Relaxed structures from a DFT study of the Σ3 (110) twist grain boundary in diamond-cubic Si

They can include metastable forms and reference structures, such as a clean host or a free molecule. Learned potentials proposed many of the starting structures, and made any amorphous part.

One form of the boundary (Si96), relaxed in r2SCAN:
96
Lattice="6.6678 0 0 0 9.4297 0 0 0 31.0232" pbc="T T T"
Si 4.951 3.536 0.911
Si 5.05 5.893 0.911
Si 2.775 0.399 0.965
Si 2.727 2.756 1.011
Si 0.607 6.674 1.011
Si 0.559 9.031 0.965
Si 6.049 2.729 2.822
Si 3.953 6.7 2.822
Si 6.114 0.381 2.891
Si 1.592 3.534 2.944
Si 1.742 5.896 2.944
Si 3.887 9.049 2.891
Si 4.837 3.558 4.646
Si 5.165 5.872 4.646
Si 2.779 0.379 4.844
Si 0.554 9.051 4.844
Si 2.651 2.73 4.891
Si 0.683 6.699 4.891
Si 5.857 2.814 6.551
Si 4.145 6.616 6.551
Si 6.076 0.472 6.728
Si 3.925 8.958 6.728
Si 1.446 3.555 6.791
Si 1.888 5.875 6.791
Si 5.221 3.555 8.721
Si 4.78 5.875 8.721
Si 0.591 0.472 8.783
Si 2.742 8.958 8.783
Si 0.811 2.814 8.961
Si 2.523 6.616 8.961
Si 4.017 2.73 10.621
Si 5.985 6.699 10.621
Si 3.888 0.379 10.667
Si 6.113 9.051 10.667
Si 1.831 3.558 10.865
Si 1.503 5.872 10.865
Si 0.553 0.381 12.621
Si 5.076 3.534 12.567
Si 4.926 5.896 12.567
Si 2.78 9.049 12.621
Si 0.619 2.729 12.689
Si 2.715 6.7 12.689
Si 3.893 0.399 14.546
Si 3.941 2.756 14.501
Si 6.061 6.674 14.501
Si 6.109 9.031 14.546
Si 1.716 3.536 14.6
Si 1.617 5.893 14.6
Si 5.05 3.536 16.423
Si 4.951 5.893 16.423
Si 0.559 0.399 16.477
Si 0.607 2.756 16.523
Si 2.727 6.674 16.523
Si 2.775 9.031 16.477
Si 3.953 2.729 18.334
Si 6.049 6.7 18.334
Si 3.887 0.381 18.402
Si 6.114 9.049 18.402
Si 1.742 3.534 18.456
Si 1.592 5.896 18.456
Si 5.165 3.558 20.158
Si 4.837 5.872 20.158
Si 0.554 0.379 20.356
Si 0.683 2.73 20.403
Si 2.651 6.699 20.403
Si 2.779 9.051 20.356
Si 4.145 2.814 22.062
Si 5.857 6.616 22.062
Si 3.925 0.472 22.24
Si 6.076 8.958 22.24
Si 1.888 3.555 22.302
Si 1.446 5.875 22.302
Si 4.78 3.555 24.233
Si 5.221 5.875 24.233
Si 2.742 0.472 24.295
Si 0.591 8.958 24.295
Si 2.523 2.814 24.472
Si 0.811 6.616 24.472
Si 5.985 2.73 26.132
Si 4.017 6.699 26.132
Si 6.113 0.379 26.179
Si 3.888 9.051 26.179
Si 1.503 3.558 26.377
Si 1.831 5.872 26.377
Si 2.78 0.381 28.133
Si 4.926 3.534 28.079
Si 5.076 5.896 28.079
Si 0.553 9.049 28.133
Si 2.715 2.729 28.201
Si 0.619 6.7 28.201
Si 6.061 2.756 30.012
Si 3.941 6.674 30.012
Si 6.109 0.399 30.058
Si 1.617 3.536 30.112
Si 1.716 5.893 30.112
Si 3.893 9.031 30.058

One form of the boundary (Si204), relaxed in r2SCAN:
204
Lattice="6.6678 9.4297 0.0001 -6.6678 9.4297 0.0003 2.6058 -3.1416 32.7914" pbc="T T T"
Si 3.35 8.249 0.011
Si -3.313 8.251 0.022
Si -1.128 11.39 0.006
Si -1.105 13.746 0.034
Si 1.119 14.536 0.034
Si 1.135 16.893 0.01
Si -0.018 1.178 1.913
Si 2.206 4.337 1.907
Si -2.231 5.096 1.899
Si -2.182 7.454 1.93
Si 4.474 7.463 1.928
Si 0.035 8.256 1.929
Si -0.013 10.613 1.933
Si -4.47 11.406 1.898
Si 2.209 11.388 1.901
Si 0.025 17.682 1.926
Si 2.206 13.743 1.967
Si -2.24 14.54 1.959
Si -1.125 1.94 3.848
Si -1.109 4.304 3.806
Si 1.094 5.132 3.84
Si -3.281 8.251 3.844
Si -3.352 10.602 3.8
Si 3.326 10.591 3.805
Si -1.153 11.416 3.845
Si 1.17 16.886 3.832
Si 1.171 7.496 3.857
Si 3.408 8.244 3.865
Si -1.182 13.764 3.932
Si 1.041 14.541 3.88
Si -2.314 5.11 5.642
Si 0.006 1.096 5.749
Si 2.162 1.956 5.682
Si -2.114 7.468 5.741
Si 2.153 11.395 5.668
Si 2.141 4.293 5.775
Si 4.577 7.463 5.782
Si 0.074 8.337 5.769
Si -0.061 10.693 5.788
Si 2.169 13.723 5.759
Si 0.162 17.606 5.81
Si 4.364 5.134 5.893
Si 0.794 5.126 7.523
Si 3.25 10.583 7.529
Si -1.185 1.93 7.575
Si -1.372 4.268 7.572
Si 1.288 7.448 7.577
Si -3.371 10.661 7.561
Si -5.166 7.461 7.671
Si 3.511 8.252 7.689
Si -3.028 8.355 7.699
Si -1.21 11.539 7.695
Si 1.814 14.57 7.928
Si -1.741 13.827 8.082
Si 3.599 13.828 9.266
Si 0.043 14.57 9.425
Si -1.649 8.254 9.673
Si 4.889 8.357 9.665
Si 3.065 11.541 9.664
Si 0.359 16.891 9.689
Si 3.23 4.27 9.775
Si 1.062 5.123 9.826
Si 0.573 7.446 9.781
Si -1.391 10.585 9.831
Si 5.224 10.662 9.809
Si -3.624 11.361 9.795
Si -2.506 5.134 11.454
Si -4.968 8.177 11.549
Si 1.847 1.098 11.619
Si -0.285 4.292 11.573
Si -2.715 7.464 11.58
Si 3.978 7.471 11.624
Si 1.789 8.337 11.588
Si 1.917 10.694 11.573
Si -0.311 13.726 11.595
Si -0.311 1.956 11.692
Si 4.172 5.112 11.702
Si -0.296 11.397 11.69
Si 3.038 13.764 13.413
Si 2.973 1.94 13.524
Si 2.965 4.304 13.531
Si 0.763 5.131 13.504
Si 0.694 7.496 13.5
Si -1.543 8.245 13.497
Si 5.148 8.252 13.524
Si -1.477 10.592 13.547
Si 3.005 11.417 13.52
Si 0.819 14.545 13.475
Si 0.699 16.889 13.531
Si 5.204 10.603 13.582
Si -0.35 4.335 15.432
Si -2.569 5.111 15.379
Si 4.091 5.097 15.427
Si -2.596 7.465 15.441
Si 4.057 7.455 15.44
Si -4.817 8.255 15.436
Si 1.839 8.254 15.425
Si 1.853 10.612 15.427
Si -0.369 11.394 15.447
Si -0.347 13.747 15.387
Si 1.862 1.18 15.466
Si -0.355 1.975 15.496
Si 2.975 4.325 17.344
Si 2.96 13.743 17.295
Si 0.743 14.538 17.325
Si 2.953 1.971 17.404
Si 0.752 5.107 17.364
Si 0.767 7.465 17.366
Si 7.422 7.464 17.355
Si -1.452 8.263 17.351
Si 5.202 8.253 17.351
Si -1.485 10.622 17.364
Si 5.175 10.607 17.412
Si 2.956 11.383 17.36
Si -2.598 5.116 19.21
Si 4.082 5.126 19.244
Si 1.907 -1.171 19.26
Si 1.787 1.173 19.317
Si -0.399 4.302 19.272
Si -2.543 7.466 19.268
Si 4.148 7.474 19.295
Si 1.911 8.223 19.291
Si 1.842 10.588 19.288
Si -0.36 11.414 19.261
Si -0.367 13.778 19.268
Si -0.433 1.954 19.379
Si 2.902 4.321 21.101
Si -1.567 10.606 21.09
Si 2.916 13.762 21.099
Si 2.917 1.993 21.196
Si 0.688 5.024 21.219
Si 0.817 7.381 21.203
Si 7.573 7.541 21.242
Si -1.372 8.248 21.168
Si 5.32 8.255 21.211
Si 2.891 11.426 21.218
Si 0.758 14.621 21.173
Si 5.112 10.584 21.337
Si 6.23 4.358 22.997
Si -2.619 5.056 22.982
Si 3.996 5.134 22.96
Si 2.032 8.272 23.011
Si 1.543 10.596 22.965
Si -0.624 11.449 23.017
Si 2.246 -1.173 23.103
Si -0.46 4.178 23.127
Si -2.284 7.362 23.126
Si 4.254 7.465 23.118
Si 2.563 1.149 23.366
Si -0.994 1.891 23.526
Si 4.346 1.892 24.709
Si 0.792 1.149 24.864
Si 3.816 4.18 25.097
Si 5.633 7.363 25.093
Si -0.905 7.466 25.102
Si 7.772 8.257 25.121
Si 5.976 5.058 25.23
Si 1.317 8.271 25.214
Si 3.977 11.45 25.219
Si 3.79 13.788 25.217
Si -0.645 5.136 25.263
Si 1.811 10.592 25.269
Si -1.758 10.585 26.898
Si 2.443 -1.887 26.981
Si 0.436 1.995 27.032
Si 2.666 5.025 27.003
Si 2.532 7.382 27.022
Si -1.972 8.255 27.01
Si 0.464 11.425 27.016
Si 2.6 14.622 27.042
Si 0.452 4.324 27.124
Si 4.719 8.25 27.05
Si 4.919 10.608 27.15
Si 0.443 13.762 27.109
Si 1.564 1.177 28.911
Si 3.787 1.955 28.86
Si 3.759 4.302 28.947
Si -0.803 7.474 28.926
Si 5.886 7.468 28.948
Si 1.434 8.222 28.934
Si 3.73 13.779 28.944
Si 1.436 -1.167 28.96
Si -0.72 5.128 28.987
Si 5.957 5.117 28.991
Si 1.511 10.587 28.952
Si 3.714 11.415 28.986
Si 4.845 1.178 30.832
Si 0.4 1.975 30.824
Si 2.581 -1.964 30.865
Si 0.396 4.33 30.89
Si 7.076 4.313 30.893
Si 2.619 5.105 30.859
Si 2.57 7.463 30.862
Si -1.868 8.255 30.863
Si 4.788 8.264 30.861
Si 4.836 10.622 30.892
Si 0.4 11.381 30.884
Si 2.623 14.541 30.879
Si 1.47 -1.174 32.782
Si 1.486 1.182 32.758
Si 3.71 1.973 32.757
Si 3.733 4.328 32.785
Si -0.744 7.469 32.781
Si 5.918 7.467 32.769

One form of the boundary (Si96), relaxed in r2SCAN:
96
Lattice="6.6678 0 0.0003 0 9.4297 0 -0.9045 0 30.7139" pbc="T T T"
Si 5.013 5.891 0.896
Si 2.764 0.4 0.957
Si 2.777 2.758 1.023
Si 5.002 3.536 0.986
Si 0.567 6.676 0.951
Si 0.549 9.031 0.959
Si 3.907 6.691 2.802
Si 6.074 0.378 2.868
Si 6.136 2.727 2.905
Si 1.695 5.905 2.89
Si 3.846 9.04 2.879
Si 1.673 3.545 2.956
Si 5.097 5.875 4.646
Si 2.694 0.395 4.795
Si 5.035 3.55 4.805
Si 0.597 6.703 4.821
Si 0.467 9.064 4.82
Si 2.805 2.74 4.866
Si 3.98 6.616 6.498
Si 5.853 0.367 6.678
Si 1.768 5.849 6.692
Si 3.724 8.908 6.673
Si 5.575 2.682 6.92
Si 2.184 3.576 6.977
Si 0.641 2.682 8.437
Si 4.032 3.576 8.38
Si 0.364 0.367 8.679
Si 4.448 5.849 8.665
Si 2.493 8.908 8.684
Si 2.236 6.616 8.859
Si 3.412 2.74 10.491
Si 5.619 6.703 10.536
Si 5.75 9.064 10.537
Si 3.522 0.395 10.562
Si 1.182 3.55 10.552
Si 1.12 5.875 10.711
Si 4.543 3.545 12.401
Si 0.143 0.378 12.488
Si 0.081 2.727 12.452
Si 4.521 5.905 12.467
Si 2.37 9.04 12.478
Si 2.309 6.691 12.555
Si 3.439 2.758 14.334
Si 3.452 0.4 14.4
Si 1.214 3.536 14.371
Si 5.649 6.676 14.406
Si 5.668 9.031 14.397
Si 1.204 5.891 14.461
Si 0.097 0.399 16.316
Si 0.116 2.754 16.308
Si 4.561 3.539 16.253
Si 4.55 5.894 16.343
Si 2.313 9.03 16.314
Si 2.326 6.671 16.38
Si 3.395 0.389 18.236
Si 3.456 2.739 18.159
Si 1.244 3.525 18.247
Si 5.622 9.052 18.225
Si 1.221 5.885 18.313
Si 5.684 6.703 18.262
Si 4.645 3.555 20.003
Si 0.015 0.366 20.177
Si 0.145 2.726 20.178
Si 4.583 5.88 20.161
Si 2.353 6.689 20.223
Si 2.243 9.035 20.152
Si 3.529 2.813 21.855
Si 3.272 0.522 22.03
Si 1.316 3.58 22.049
Si 5.401 9.063 22.035
Si 1.733 5.853 22.334
Si 5.124 6.747 22.277
Si 3.581 5.853 23.737
Si 0.19 6.747 23.794
Si 2.041 0.522 24.041
Si 3.997 3.58 24.022
Si -0.088 9.063 24.036
Si 1.784 2.813 24.216
Si 2.96 6.689 25.848
Si 5.298 0.366 25.894
Si 5.168 2.726 25.893
Si 0.73 5.88 25.909
Si 3.071 9.035 25.919
Si 0.668 3.555 26.068
Si 1.918 0.389 27.835
Si 4.07 3.525 27.824
Si 4.092 5.885 27.758
Si -0.371 6.703 27.809
Si -0.309 9.052 27.845
Si 1.858 2.739 27.912
Si 0.763 5.894 29.728
Si 2.988 6.671 29.691
Si 5.216 0.399 29.754
Si 5.198 2.754 29.763
Si 0.752 3.539 29.817
Si 3 9.03 29.757

One form of the boundary (Si102), relaxed in r2SCAN:
102
Lattice="6.6678 0 0 0 9.4297 0 3.3339 0 32.9506" pbc="T T T"
Si 4.444 0.391 0
Si 4.406 2.747 0
Si 6.629 3.536 0
Si 0.039 5.893 0
Si 2.261 6.683 0
Si 2.224 9.039 0
Si 1.108 0.394 1.921
Si 1.061 2.752 1.93
Si 3.285 3.538 1.921
Si 3.383 5.892 1.921
Si 5.607 6.678 1.93
Si 5.559 9.036 1.921
Si 4.436 0.402 3.834
Si 6.585 3.536 3.848
Si 6.751 5.894 3.848
Si 2.232 9.028 3.834
Si 4.359 2.754 3.859
Si 2.309 6.676 3.859
Si 1.097 0.378 5.74
Si 5.571 9.052 5.74
Si 0.959 2.719 5.783
Si 3.171 3.545 5.757
Si 3.496 5.884 5.757
Si 5.709 6.711 5.783
Si 4.43 0.429 7.62
Si 6.356 3.562 7.606
Si 6.98 5.868 7.606
Si 2.238 9.001 7.62
Si 4.104 2.776 7.74
Si 2.564 6.653 7.74
Si 2.566 2.777 9.698
Si 4.102 6.653 9.698
Si 2.238 0.429 9.816
Si 6.982 3.562 9.832
Si 6.354 5.867 9.832
Si 4.43 9 9.816
Si 5.571 0.378 11.697
Si 5.712 2.719 11.655
Si 3.499 3.546 11.681
Si 3.169 5.884 11.681
Si 7.624 6.711 11.655
Si 7.765 9.052 11.697
Si 2.232 0.402 13.602
Si 2.314 2.754 13.579
Si 6.756 3.536 13.59
Si 6.58 5.894 13.59
Si 4.354 6.676 13.579
Si 4.436 9.027 13.602
Si 5.559 0.392 15.515
Si 5.616 2.75 15.509
Si 3.392 3.538 15.516
Si 3.275 5.892 15.516
Si 7.719 6.68 15.509
Si 7.776 9.037 15.515
Si 2.225 0.392 17.436
Si 2.282 2.75 17.441
Si 6.726 3.538 17.435
Si 6.609 5.892 17.435
Si 4.386 6.68 17.441
Si 4.442 9.037 17.436
Si 5.566 0.402 19.348
Si 7.77 9.027 19.348
Si 5.648 2.754 19.372
Si 3.422 3.536 19.361
Si 3.246 5.894 19.361
Si 7.688 6.676 19.372
Si 2.237 0.378 21.254
Si 2.378 2.719 21.295
Si 6.833 3.546 21.27
Si 6.503 5.884 21.27
Si 4.29 6.711 21.295
Si 4.431 9.052 21.254
Si 5.572 0.429 23.134
Si 3.648 3.562 23.119
Si 3.02 5.867 23.119
Si 7.764 9 23.134
Si 5.899 2.777 23.253
Si 7.436 6.653 23.253
Si 7.438 2.776 25.21
Si 5.898 6.653 25.21
Si 7.764 0.429 25.33
Si 3.022 3.562 25.344
Si 3.646 5.868 25.344
Si 5.572 9.001 25.33
Si 4.431 0.378 27.211
Si 4.293 2.719 27.167
Si 6.505 3.545 27.194
Si 6.83 5.884 27.194
Si 9.043 6.711 27.167
Si 8.905 9.052 27.211
Si 7.77 0.402 29.117
Si 7.693 2.754 29.091
Si 3.251 3.536 29.102
Si 3.417 5.894 29.102
Si 5.643 6.676 29.091
Si 5.566 9.028 29.117
Si 4.442 0.394 31.029
Si 4.395 2.752 31.02
Si 6.619 3.538 31.029
Si 6.717 5.892 31.029
Si 8.94 6.678 31.02
Si 8.893 9.036 31.029

The cleaved cell (Si96), relaxed in r2SCAN with forces of up to 0.15 eV/Å left:
96
Lattice="6.6678 0 0 0 9.4297 0 0 0 44.0232" pbc="T T F"
Si 0.475 0.344 7.305
Si 4.926 3.483 7.288
Si 2.695 6.627 7.317
Si 0.247 2.539 8.035
Si 4.691 5.674 8.026
Si 2.465 8.824 8.036
Si 3.948 2.803 9.348
Si 1.711 5.942 9.369
Si 6.167 6.735 9.449
Si 6.164 9.09 9.363
Si 3.95 0.448 9.458
Si 1.731 3.589 9.463
Si 0.568 0.414 11.342
Si 5.021 3.554 11.322
Si 5.007 5.916 11.348
Si 2.781 6.699 11.347
Si 0.581 2.775 11.375
Si 2.794 9.06 11.367
Si 3.904 0.41 13.303
Si 3.92 2.769 13.251
Si 1.7 3.559 13.31
Si 1.666 5.915 13.283
Si 6.112 6.705 13.278
Si 6.129 9.064 13.277
Si 0.567 0.419 15.218
Si 0.599 2.776 15.241
Si 5.041 3.55 15.171
Si 4.973 5.909 15.174
Si 2.748 6.687 15.238
Si 2.78 9.042 15.221
Si 3.891 0.394 17.147
Si 3.952 2.744 17.08
Si 6.059 6.716 17.088
Si 6.12 9.067 17.142
Si 1.741 3.549 17.182
Si 1.604 5.911 17.175
Si 5.167 3.571 18.904
Si 4.841 5.885 18.906
Si 0.557 0.395 19.098
Si 0.686 2.747 19.134
Si 2.654 6.712 19.134
Si 2.782 9.064 19.098
Si 4.151 2.827 20.81
Si 5.854 6.632 20.814
Si 3.926 0.485 20.984
Si 1.891 3.569 21.039
Si 1.448 5.889 21.037
Si 6.079 8.974 20.983
Si 2.744 0.485 23.039
Si 4.778 3.569 22.984
Si 5.221 5.889 22.986
Si 0.59 8.974 23.04
Si 2.518 2.827 23.213
Si 0.816 6.632 23.209
Si 6.112 0.395 24.925
Si 5.983 2.747 24.889
Si 4.015 6.712 24.889
Si 3.887 9.064 24.925
Si 1.502 3.571 25.119
Si 1.828 5.885 25.117
Si 4.928 3.549 26.842
Si 5.065 5.911 26.848
Si 2.778 0.394 26.876
Si 2.718 2.744 26.943
Si 0.61 6.716 26.935
Si 0.549 9.067 26.881
Si 6.102 0.419 28.805
Si 6.071 2.776 28.782
Si 1.697 5.909 28.849
Si 3.921 6.687 28.785
Si 3.89 9.042 28.802
Si 1.628 3.55 28.853
Si 2.765 0.41 30.721
Si 4.969 3.559 30.713
Si 5.003 5.915 30.741
Si 0.557 6.705 30.745
Si 0.54 9.064 30.746
Si 2.749 2.769 30.772
Si 6.088 2.775 32.648
Si 6.101 0.414 32.682
Si 1.648 3.554 32.702
Si 1.663 5.916 32.675
Si 3.888 6.699 32.676
Si 3.875 9.06 32.656
Si 2.719 0.448 34.565
Si 4.938 3.589 34.56
Si 0.503 6.735 34.574
Si 2.721 2.803 34.675
Si 4.959 5.942 34.654
Si 0.505 9.09 34.66
Si 6.423 2.539 35.988
Si 1.979 5.674 35.997
Si 4.204 8.824 35.987
Si 6.194 0.344 36.719
Si 1.743 3.483 36.735
Si 3.974 6.627 36.706

The cleaved cell (Si16), relaxed in r2SCAN:
16
Lattice="4.4452 -3.1432 0 2.2226 3.1432 0 0 0 28.3986" pbc="T T F"
Si 3.259 -2.286 7.268
Si 5.294 -1.366 7.964
Si 4.511 1.52 9.338
Si 2.308 0.722 9.402
Si 5.591 0.753 11.293
Si 1.148 1.539 11.32
Si 2.27 0.751 13.246
Si 4.49 1.538 13.23
Si 5.604 0.751 15.153
Si 1.156 1.538 15.169
Si 2.257 0.753 17.106
Si 4.482 1.539 17.079
Si 5.642 0.722 18.997
Si 1.177 1.52 19.061
Si 1.96 -1.366 20.435
Si 2.148 0.857 21.13
